Relaxed structures from a DFT study of gaseous [AlH3]2; name: aluminium trihydride dimer

They can include metastable forms and fragments. An ion may have rearranged or come apart. Learned potentials proposed many of the starting structures.

The neutral form of (AlH3)2 (2 Al and 6 H atoms, singlet), relaxed in ωB97X-D3(BJ):
8
pbc="F F F"
Al 0.696 -0.658 -0.866
H 2.111 -1.157 -0.388
H 0.023 -0.863 -2.273
H -0.47 -0.991 0.375
Al -0.696 0.658 0.866
H -2.108 1.151 0.376
H 0.479 0.989 -0.367
H -0.034 0.87 2.277

The cation of (AlH3)2 (2 Al and 6 H atoms, charge +1, doublet), relaxed in ωB97X-D3(BJ):
8
pbc="F F F"
Al 0.876 -0.901 -0.193
H 1.597 -2.244 -0.5
H -0.272 -0.097 -1.218
H -0.345 -0.647 1.014
Al -1.092 0.641 0.122
H -2.595 1.038 0.171
H 1.307 0.799 0.238
H 0.524 1.411 0.365

The anion of (AlH3)2 (2 Al and 6 H atoms, charge -1, doublet), relaxed in ωB97X-D3(BJ):
8
pbc="F F F"
Al 0.317 -1.714 -0.629
H 1.861 -1.544 -0.198
H -0.059 -1.317 -2.146
H -0.574 -0.668 0.367
Al -0.393 1.027 0.594
H -1.914 1.53 0.374
H 0.66 1.575 -0.491
H 0.102 1.111 2.129
